Relaxed surfaces of WAlSi (P3212)

Miller indices refer to the conventional cell with roughly a = 4.7 Å, c = 6.5 Å. A slab's termination, or an adsorbate's site, needn't be the most stable one. Unless it was free, the lattice is the bulk crystal's, which may come from another functional.

A (0001) slab (6 Al, 6 Si and 6 W atoms), relaxed in LDA:
18
Lattice="4.6896 0 0 -2.3448 4.0613 0 0 0 25.6302" pbc="T T F"
Al 0.039 3.808 7.195
Si 2.36 2.495 7.261
W 0.014 1.058 7.547
W -1.305 3.449 9.503
Si 3.334 0.71 9.554
Al 1.101 2.079 9.551
Si 1.188 0.722 11.722
Al 3.502 2.053 11.717
W 1.194 3.429 11.724
Al 2.318 0.002 13.913
W -0.028 1.313 13.906
Si 2.313 2.671 13.908
Si 3.397 0.819 16.076
Al 1.094 2.068 16.08
W -1.295 3.467 16.127
W 1.436 3.52 18.084
Si 1.364 0.77 18.37
Al -0.933 2.123 18.435

A (11-21) slab (15 Al, 15 Si and 15 W atoms), relaxed in LDA:
45
Lattice="8.0428 0 0 -3.9412 7.0109 0 0 0 24.2956" pbc="T T F"
Al 2.691 5.297 7.281
Al 3.948 2.719 7.561
Si 1.268 3.025 7.611
Si 2.535 0.196 7.721
W -0.009 0.672 7.747
Al -1.271 2.999 7.738
Si 5.5 0.523 7.93
W -2.824 5.081 7.882
W 0.179 5.292 8.09
Al 1.424 1.51 9.69
W 2.739 3.819 9.678
Si 4.088 6.105 9.781
W 3.928 1.04 9.89
Si 5.257 3.371 9.895
Al -1.455 5.663 9.993
W 6.912 1.375 10.12
Si 0.192 3.738 10.16
Al 1.593 6.066 10.234
Si 2.738 2.246 11.873
Al 4.12 4.605 11.88
W -2.577 6.952 11.894
Al 5.23 1.744 12.148
W -1.441 4.088 12.148
Si -0.054 6.458 12.148
Al 0.226 2.178 12.416
W 1.613 4.501 12.402
Si 2.949 6.828 12.423
Al 2.737 0.691 14.061
Si -2.547 5.34 14.136
W 4.084 3.029 14.176
Al -0.062 4.848 14.303
W 5.255 0.263 14.406
Si -1.407 2.564 14.401
Si 1.549 2.885 14.515
W 0.217 0.589 14.617
Al 2.951 5.322 14.606
W -1.186 6.09 16.205
Si 4.034 1.38 16.365
W 0.103 3.369 16.414
W 2.922 3.662 16.548
Al 5.569 3.703 16.558
Si 1.261 5.647 16.574
Al 6.709 1.104 16.734
Si 4.348 5.929 16.685
Al 1.529 1.272 17.015

A (10-10) slab (9 Al, 9 Si and 9 W atoms), relaxed in LDA with the first 9 atoms held:
27
Lattice="4.6896 0 0 0 6.5341 0 0 0 26.1907" pbc="T T F"
W 0 0 11.431
Si 3.463 2.178 12.023
Si 1.226 4.356 12.023
Al 2.345 0 12.736
W 1.126 2.178 13.381
W 3.564 4.356 13.381
Si 0 0 14.147
Al 3.513 2.178 14.759
Al 1.177 4.356 14.759
W 2.345 0 7.749
Si 1.048 2.167 7.937
Si 3.642 4.368 7.937
Al 0 0 8.73
W 3.374 2.141 9.204
W 1.315 4.393 9.204
Si 2.345 0 10.222
Al 1.12 2.209 10.656
Al 3.57 4.325 10.656
W 2.345 0 15.508
Si 1.07 2.156 16.028
Si 3.62 4.378 16.028
Al 0 0 16.924
W 3.387 2.239 17.388
W 1.302 4.295 17.388
Si 2.345 0 18.164
Al 0.939 2.031 18.668
Al 3.751 4.503 18.668

A (2-1-11) slab (15 Al, 15 Si and 15 W atoms), relaxed in LDA:
45
Lattice="8.0428 0 0 3.9412 7.0109 0 0 0 24.4047" pbc="T T F"
Al 9.42 3.278 7.481
Si 2.869 0.942 7.553
Al 6.487 3.649 7.616
Si 8.001 1.206 7.766
W 8.166 5.69 7.827
Al 5.422 0.939 7.856
Si 10.697 5.404 7.903
W 5.149 5.979 7.861
W 3.96 3.164 8.22
W 1.481 1.7 9.702
Si 8.097 3.927 9.681
Al 6.651 6.403 9.825
W 6.392 2.118 9.967
Si 5.057 4.504 10.024
Al 11.741 6.764 9.957
W 9.176 6.24 10.146
Si 3.943 1.564 10.329
Al 2.584 3.953 10.27
Si 1.457 0.101 11.886
Al 8.106 2.447 11.919
W 6.798 4.766 11.859
Si 6.425 0.552 12.202
Al 5.068 2.871 12.202
W 3.648 5.299 12.202
Al 3.949 0.015 12.485
W 2.568 2.291 12.546
Si 9.252 4.661 12.519
Si 6.758 3.211 14.076
Al 5.342 5.567 14.135
W 8.161 0.941 14.258
W 5.076 1.347 14.437
Si 3.65 3.681 14.38
Al 10.389 5.973 14.448
Al 9.257 3.222 14.579
Si 2.663 0.748 14.724
W 7.846 5.424 14.702
W 5.355 3.98 16.185
Al 6.579 1.616 16.548
W 10.362 4.324 16.544
Si 4.043 6.217 16.501
W 1.093 1.552 16.577
Si 9.023 6.509 16.638
Al 3.695 2.016 16.789
Si 7.827 3.842 16.852
Al 6.522 6.288 16.923

A (10-11) slab (9 Al, 9 Si and 9 W atoms), relaxed in LDA with the first 11 atoms held:
27
Lattice="4.6896 0 0 2.3448 7.6934 0 0 0 25.1122" pbc="T T F"
Al 3.521 0.485 10.844
Si 5.808 5.629 10.819
Si 2.345 2.658 11.473
W 3.471 4.912 11.973
Si 3.571 7.479 11.969
W 4.69 1.948 12.616
Al 5.858 4.185 13.143
W 5.909 6.762 13.122
Al 2.345 1.259 13.724
Si 3.463 3.485 14.269
Al 3.521 6.035 14.293
Si 3.544 7.187 7.562
Si 4.72 4.801 8.166
W 5.89 7.055 8.515
Si 3.461 1.897 8.6
W 2.33 4.079 9.154
W 1.211 1.224 9.663
Al 3.506 6.311 9.798
Al 4.684 3.381 10.277
Si 4.705 0.55 14.967
W 1.062 2.824 15.444
Si 5.985 5.363 15.384
W 4.725 7.42 15.987
W 3.715 4.564 16.475
Al 3.368 1.978 16.721
Al 2.402 6.871 17.16
Al 1.391 4.365 17.708

A (11-20) slab (30 Al, 30 Si and 30 W atoms), relaxed in LDA:
90
Lattice="8.1226 0 0 0 13.0682 0 0 0 26.4639" pbc="T T F"
Al 0.034 10.789 7.267
Si 5.202 10.778 7.419
W 2.596 11.103 7.54
Al 1.871 8.732 8.137
Si 3.55 0.117 8.219
Al 6.34 13.002 8.186
Si 7.166 8.657 8.396
Al 5.835 6.42 8.477
W 0.877 12.952 8.535
Al 2.219 2.202 8.631
Si 7.582 2.156 8.637
W 4.592 8.71 8.554
Si 3.144 6.679 8.732
W 4.964 1.975 8.899
W 0.492 6.617 8.917
Al 4.101 4.346 9.549
W 6.867 4.373 9.714
Si 1.424 10.816 9.728
W 6.825 10.887 9.656
Al 4.029 10.973 9.706
Si 1.342 4.356 9.763
W 4.9 0.16 10.704
W 0.532 8.607 10.685
Si 3.283 8.728 10.745
Si 7.555 0.004 10.831
Al 5.988 8.713 10.815
Al 2.156 13.065 10.793
W 0.795 2.181 10.927
Si 3.44 2.241 10.978
Al 1.97 6.511 11.024
W 4.615 6.525 10.989
Al 6.323 2.245 11.083
Si 7.24 6.489 11.063
Al 0.001 10.882 12.005
W 2.768 10.896 12.043
Si 5.44 10.878 12.006
Al 0.01 4.341 12.084
W 2.776 4.364 12.097
Si 5.459 4.377 12.07
Al 6.194 0.009 13.118
Al 1.945 8.724 13.122
W 4.642 8.69 13.136
Si 7.325 8.699 13.105
Si 3.471 0.01 13.174
W 4.803 2.186 13.247
W 0.742 13.06 13.217
Al 2.133 2.169 13.346
Si 7.532 2.168 13.29
Al 6.006 6.523 13.342
W 0.581 6.556 13.328
Si 3.264 6.547 13.359
W 6.829 4.35 14.421
Si 1.398 10.87 14.394
Al 4.071 10.905 14.38
W 6.837 10.883 14.367
Si 1.379 4.368 14.458
Al 4.062 4.364 14.459
Al 6.031 8.735 15.44
Si 3.179 8.758 15.401
Al 2.261 13.001 15.381
W 0.554 8.722 15.475
Si 7.501 13.006 15.486
W 4.856 13.066 15.537
Si 3.493 2.174 15.633
Al 1.926 6.533 15.649
Al 6.217 2.181 15.671
Si 7.345 6.518 15.719
W 0.838 2.018 15.76
W 4.593 6.639 15.779
Si 5.486 4.43 16.736
W 2.806 10.873 16.749
Si 5.403 10.89 16.701
Al 8.09 4.273 16.758
W 2.764 4.359 16.808
Al 0.039 10.9 16.915
W 4.553 8.629 17.547
W 0.903 0.203 17.564
Si 7.205 8.567 17.732
Si 3.521 0.022 17.827
Al 6.28 13.044 17.833
W 4.939 2.294 17.929
W 0.531 6.536 17.91
Al 1.774 8.826 17.986
Si 3.105 6.589 18.068
Si 7.611 2.061 18.245
Al 2.279 2.245 18.278
Al 5.933 6.514 18.327
W 6.657 4.144 18.924
Si 1.141 4.468 19.045
Al 4.095 4.457 19.197

A (11-22) slab (18 Al, 18 Si and 18 W atoms), relaxed in LDA:
54
Lattice="8.0428 0 0 0 8.1226 0 0 0 24.987" pbc="T T F"
Al 5.564 1.986 7.319
Si 5.554 7.25 7.412
W 5.432 4.663 7.504
Al 3.175 0.307 7.565
Si 3.161 5.549 7.743
Al 0.726 1.951 7.897
W 3.134 2.994 7.855
W 0.846 4.66 8.249
Si 0.785 7.312 8.215
Si 6.914 3.314 9.14
W 6.922 0.637 9.203
Al 6.905 6.038 9.236
Si 4.502 1.468 9.606
W 4.44 6.887 9.647
Al 4.513 4.099 9.734
W 2.121 0.602 10.013
Al 2.077 6.049 10.044
Si 2.111 3.31 10.078
Al 0.253 1.985 11.141
Si 0.213 7.389 11.137
W 0.213 4.674 11.15
Al 5.866 0.047 11.495
W 5.905 2.791 11.547
Si 5.859 5.524 11.567
Al 3.476 2.01 11.892
W 3.449 4.706 11.961
Si 3.474 7.389 11.951
W 1.618 0.645 13.026
Si 1.592 3.328 13.036
Al 1.59 6.072 13.095
Si 7.25 1.463 13.42
W 7.204 6.853 13.44
Al 7.243 4.108 13.492
W 4.853 0.613 13.837
Al 4.813 6.046 13.846
Si 4.854 3.328 13.85
Al 2.99 1.988 14.943
Si 2.955 7.371 14.909
W 2.946 4.663 14.974
Al 0.554 0.037 15.253
W 0.627 2.826 15.34
Si 0.564 5.529 15.381
Al 6.205 1.976 15.751
W 6.187 4.698 15.784
Si 6.195 7.375 15.847
W 4.221 0.599 16.738
Si 4.281 3.251 16.772
Al 4.34 6.012 17.09
W 1.932 7.055 17.132
Si 1.905 1.487 17.244
Al 1.892 4.369 17.422
W 7.677 0.601 17.483
Si 7.555 3.189 17.575
Al 7.546 6.047 17.668

A (2-1-12) slab (18 Al, 18 Si and 18 W atoms), relaxed in LDA:
54
Lattice="8.0428 0 0 0 8.1226 0 0 0 24.8928" pbc="T T F"
Al 0.147 6.226 7.197
Al 3.258 8.043 7.388
Si 0.695 3.215 7.569
W 0.793 0.622 7.669
Si 3.06 5.202 7.735
W 3.109 2.616 7.769
Al 5.431 6.211 7.904
W 5.573 0.728 8.124
Si 5.536 3.286 8.078
W 7.294 4.737 9.222
Al 7.371 2.023 9.313
Si 7.226 7.416 9.296
W 1.708 6.9 9.367
Al 1.769 4.103 9.626
Si 1.823 1.504 9.691
Si 4.217 7.464 9.839
W 4.279 4.725 9.888
Al 4.227 2.063 9.992
W 5.971 0.657 11.246
Si 5.98 3.376 11.246
Al 5.979 6.118 11.162
W 0.402 2.761 11.527
Si 0.357 5.456 11.467
Al 0.415 8.106 11.453
Al 2.823 6.113 11.729
W 2.882 0.671 11.802
Si 2.892 3.372 11.793
W 4.598 4.732 13.091
Si 4.588 7.434 13.1
Al 4.657 2.051 13.164
Si 7.124 1.395 13.426
Al 7.065 4.045 13.44
W 7.078 6.822 13.366
W 1.509 4.718 13.647
Si 1.501 7.437 13.647
Al 1.502 2.057 13.731
Al 3.253 6.124 14.901
W 3.201 0.663 15.005
Si 3.263 3.403 15.054
Si 5.658 5.566 15.202
Al 5.711 0.042 15.267
W 5.772 2.838 15.525
Si 0.255 3.355 15.597
Al 0.109 6.084 15.58
W 0.187 0.676 15.671
W 1.907 4.789 16.768
Si 1.944 7.348 16.815
Al 2.049 2.15 16.989
W 4.371 6.677 17.124
Si 4.421 1.141 17.158
W 6.687 4.683 17.223
Si 6.786 7.276 17.324
Al 4.222 3.981 17.505
Al 7.333 2.164 17.696
